Relaxed surfaces of MgSnAs2 (I-42d)

Miller indices refer to the conventional cell with roughly a = 6.1 Å, c = 11.9 Å. A slab's termination, or an adsorbate's site, needn't be the most stable one. Unless it was free, the lattice is the bulk crystal's, which may come from another functional.

A (110) slab (12 As, 6 Mg and 6 Sn atoms), relaxed in r2SCAN+rVV10:
24
Lattice="7.3254 0 0 -2.2928 6.9574 0 0 0 25.0544" pbc="T T F"
As 2.504 6.156 6.782
As -0.046 2.629 7.03
Sn 6.96 0.111 7.608
Mg 2.322 3.698 7.595
Mg 1.522 6.885 9.126
Sn -1.074 3.446 9.289
As -0.964 6.066 9.283
As 3.801 2.533 9.372
As 2.638 6.027 11.369
As 0.125 2.562 11.453
Sn 2.598 3.416 11.524
Mg -2.209 6.907 11.462
Sn 1.452 6.894 13.531
Mg -1.063 3.428 13.593
As -1.021 6.04 13.601
As 3.785 2.549 13.685
As 2.654 6.012 15.683
As 0.182 2.587 15.771
Sn -2.22 6.925 15.765
Mg 2.668 3.406 15.928
Sn 5.814 3.59 17.446
Mg 3.468 0.219 17.459
As -1.192 6.107 18.024
As 3.65 2.678 18.272

A (001) slab (24 As, 12 Mg and 12 Sn atoms), relaxed in r2SCAN+rVV10:
48
Lattice="6.0717 0 0 0 12.1435 0 0 0 32.1261" pbc="T T F"
As 3.994 2.237 7.059
As 2.121 3.836 7.06
Sn 0.017 3.039 8.556
Mg 3.344 0.472 8.834
Mg 2.744 5.634 8.812
Sn 5.321 8.313 8.836
As 4.649 10.603 9.934
As 1.516 7.613 10.032
As 1.412 1.489 10.184
As 4.702 4.63 10.164
Mg 3.078 3.036 11.543
Mg 3.041 9.173 11.508
Sn 0.019 12.025 11.637
Sn 0.101 6.113 11.684
As 4.56 1.465 13.055
As 1.598 4.541 13.112
As 4.575 7.66 13.067
As 1.561 10.556 13.135
Mg 0.021 3 14.524
Sn 3.104 6.088 14.568
Mg 0.019 9.098 14.625
Sn 3.057 12.133 14.597
As 4.607 4.532 16.028
As 1.523 1.518 16.063
As 1.58 7.59 16.063
As 4.607 10.647 16.098
Sn 3.057 3.046 17.529
Mg 0.019 6.082 17.501
Mg 0.021 0.036 17.602
Sn 3.104 9.091 17.559
As 1.561 4.624 18.991
As 1.598 10.638 19.014
As 4.56 1.571 19.071
As 4.575 7.519 19.059
Sn 0.101 9.067 20.442
Sn 0.019 3.155 20.489
Mg 3.078 -0.001 20.583
Mg 3.041 6.007 20.618
As 1.412 1.546 21.942
As 4.702 10.549 21.962
As 1.516 7.567 22.094
As 4.649 4.577 22.192
Mg 3.344 2.564 23.292
Sn 5.321 6.867 23.29
Mg 2.744 9.546 23.314
Sn 0.017 12.14 23.57
As 3.994 0.799 25.067
As 2.121 11.343 25.066

A (102) slab (20 As, 10 Mg and 10 Sn atoms), relaxed in r2SCAN+rVV10:
40
Lattice="6.0717 0 0 0 16.9817 0 0 0 22.8096" pbc="T T F"
As 1.333 8.505 6.818
As 1.451 12.862 6.834
As 1.582 0 6.974
As 1.428 4.149 7.029
Mg 2.668 10.611 7.449
Mg 2.709 6.443 7.457
Sn 2.743 14.777 7.73
Sn 2.787 2.104 7.784
Sn 0.181 8.494 9.093
As 4.688 10.61 9.123
As 4.642 6.397 9.197
Mg 0.196 12.71 9.173
Sn 0.078 4.292 9.278
Mg 0.139 16.926 9.258
As 4.727 2.091 9.431
As 4.7 14.823 9.404
Mg 3.102 6.374 11.296
Sn 3.179 10.583 11.261
As 1.612 4.197 11.405
As 1.582 8.497 11.354
As 1.614 12.688 11.405
Mg 3.102 2.021 11.513
Sn 3.179 14.793 11.549
As 1.582 16.879 11.455
As 4.727 6.303 13.378
As 4.7 10.553 13.406
Sn 0.078 4.103 13.532
As 4.642 1.997 13.613
Mg 0.139 8.45 13.551
Mg 0.196 12.666 13.637
As 4.688 14.766 13.687
Sn 0.181 16.882 13.717
Sn 2.787 6.291 15.026
Sn 2.743 10.599 15.079
Mg 2.709 1.952 15.352
Mg 2.668 14.765 15.361
As 1.428 4.245 15.78
As 1.582 8.394 15.835
As 1.451 12.514 15.975
As 1.333 16.871 15.991

A (100) slab (16 As, 8 Mg and 8 Sn atoms), relaxed in r2SCAN+rVV10:
32
Lattice="6.0717 0 0 0 11.8707 0 0 0 26.4648" pbc="T T F"
As 4.989 11.268 7.122
As 0.724 1.072 7.23
Sn 2.951 0.196 8.725
Sn 5.573 3.058 8.651
Mg 5.726 9.452 8.841
Mg 3.582 5.165 9.121
As 1.41 4.25 10.127
As 4.623 7.379 10.068
As 1.641 10.298 10.181
As 4.396 1.542 10.432
Mg 6.056 11.814 11.615
Sn 0.098 5.897 11.657
Sn 3.103 8.812 11.715
Mg 2.887 2.984 11.875
As 4.557 4.47 13.228
As 1.614 7.316 13.202
As 4.551 10.405 13.237
As 1.421 1.381 13.263
Mg 0.149 8.92 14.59
Sn 6.004 2.877 14.75
Mg 3.052 5.878 14.85
Sn 2.938 11.832 14.808
As 4.712 7.477 16.032
As 1.394 4.363 16.284
As 1.626 10.186 16.338
As 4.484 1.444 16.397
Mg 5.525 11.101 17.344
Mg 3.381 3.517 17.624
Sn 0.085 6.131 17.74
Sn 3.534 8.994 17.814
As 2.312 7.007 19.235
As 4.119 5.332 19.343

A (103) slab (32 As, 16 Mg and 16 Sn atoms), relaxed in r2SCAN+rVV10 with the first 22 atoms held:
64
Lattice="6.0717 0 0 0 21.7419 0 0 0 27.5803" pbc="T T F"
Mg 3.036 8.102 11.718
Mg 0 18.972 11.718
As 1.519 10.183 12.133
As 4.554 21.054 12.133
Mg 0 1.394 12.547
Mg 3.036 12.265 12.547
As 4.554 3.476 12.962
As 1.518 14.347 12.962
Sn 0 5.558 13.376
Sn 3.036 16.429 13.376
As 4.553 7.64 13.79
As 1.517 18.511 13.79
Sn 0 9.722 14.205
Sn 3.036 20.593 14.205
As 1.518 0.933 14.619
As 4.554 11.804 14.619
Mg 3.036 3.015 15.033
Mg 0 13.886 15.033
As 1.519 5.097 15.448
As 4.554 15.967 15.448
Mg 3.036 7.178 15.862
Mg 0 18.049 15.862
As 2.431 6.045 7.47
As 1.503 10.721 7.815
As 4.32 0.161 7.876
Sn 2.873 8.52 8.238
Sn 5.265 19.474 8.343
As 1.264 15.159 8.493
Mg 5.508 2.275 8.678
As 4.187 4.717 8.65
Mg 2.667 12.986 8.718
Mg 0.2 6.249 9.109
Mg 2.745 17.05 9.424
As 1.5 19.406 9.555
As 4.867 8.379 9.806
Sn 0.052 10.646 10.026
Sn 2.93 21.566 10.046
As 1.423 1.981 10.42
As 4.585 12.701 10.445
Sn 0.107 14.799 10.761
Sn 3.018 4.027 10.923
As 1.479 6.053 11.331
As 4.579 16.86 11.278
As 4.515 20.098 16.25
As 1.543 9.291 16.302
Sn 6.054 0.382 16.657
Sn 3.143 11.352 16.819
As 1.549 13.45 17.136
As 4.459 2.428 17.16
Sn 5.966 4.585 17.534
Sn 3.088 15.505 17.554
As 1.831 17.772 17.774
As 4.536 6.745 18.025
Mg 5.781 9.101 18.157
Mg 3.236 19.901 18.471
Mg 2.472 2.134 18.903
Mg 5.703 13.165 18.862
As 1.151 21.434 18.93
As 4.3 10.992 19.087
Sn 2.229 6.677 19.238
Sn 5.909 17.631 19.342
As 1.284 4.248 19.704
As 4.539 15.429 19.765
As 5.467 20.106 20.11

A (211) slab (16 As, 8 Mg and 8 Sn atoms), relaxed in r2SCAN+rVV10 with the first 12 atoms held:
32
Lattice="7.3254 0 0 -0.2235 11.2847 0 0 0 24.5777" pbc="T T F"
Mg 5.955 5.617 10.469
As 3.495 6.422 10.799
Mg 4.809 1.584 11.13
As 2.349 2.387 11.462
Sn 3.439 8.834 11.792
As 0.978 9.639 12.124
Sn 2.293 4.801 12.454
As 7.157 5.605 12.785
Mg 1.146 0.767 13.116
As 6.012 1.571 13.446
Mg 7.102 8.018 13.777
As 4.642 8.821 14.109
Sn 4.983 4.234 7.25
As 2.36 3.959 7.328
As 0.883 0.06 7.96
Mg 3.047 10.832 8.468
As 6.876 7.194 8.568
Mg 1.818 6.059 8.761
Sn 1.134 2.473 9.103
As 5.95 3.163 9.454
Sn -0.121 9.471 9.698
As 4.776 10.425 10.228
Sn 5.956 3.905 14.544
As 3.445 4.86 14.85
Sn 4.692 11.26 15.084
As 2.503 0.822 15.416
Mg 2.912 7.396 15.382
Mg 1.842 3.199 16.067
As 0.592 7.952 16.375
Sn 0.671 10.443 16.455
As 6.732 3.136 17.016
As 6.242 0.726 17.31

A (101) slab (24 As, 12 Mg and 12 Sn atoms), relaxed in r2SCAN+rVV10 with the first 24 atoms held:
48
Lattice="7.3254 0 0 -2.2928 11.0516 0 0 0 31.2127" pbc="T T F"
Mg 4.809 1.146 11.89
Mg 0 6.672 11.89
As 3.607 3.361 12.566
As -1.203 8.886 12.566
Mg 1.146 2.814 13.241
Mg 3.663 8.34 13.241
As -0.056 5.029 13.916
As 2.461 10.555 13.916
Sn 4.809 4.482 14.593
Sn 0 10.007 14.593
As 1.091 1.172 15.268
As 3.607 6.698 15.268
Sn 5.955 0.624 15.944
Sn 1.146 6.15 15.944
As 4.753 2.839 16.62
As -0.056 8.365 16.62
Mg 2.293 2.292 17.296
Mg 4.809 7.818 17.296
As 1.09 4.507 17.971
As 3.607 10.032 17.971
Mg 5.955 3.96 18.647
Mg 1.146 9.485 18.647
As 2.237 0.649 19.322
As 4.753 6.175 19.322
As 1.757 6.931 7.465
As 2.327 4.693 8.247
Mg -0.696 7.479 8.231
As 5.06 9.537 8.371
Sn 2.689 8.748 9.25
As 3.761 0.027 9.639
Sn 0.308 3.641 9.634
As 5.995 5.577 9.859
Sn -0.927 10.443 10.431
Sn 3.56 5.089 10.626
As 0.024 1.609 11.16
As 2.444 7.263 11.362
Sn 7.14 0.102 20.015
Sn 2.31 5.577 20.005
As 5.816 2.283 20.644
As 1.041 7.802 20.702
Sn -1.474 7.357 21.437
Sn 3.478 1.352 21.534
As 2.214 3.73 21.985
Mg 2.327 9.595 22.04
As 4.905 9.703 22.209
Mg -0.348 3.883 22.303
Mg 3.913 5.087 23.204
As -1.154 5.96 23.631
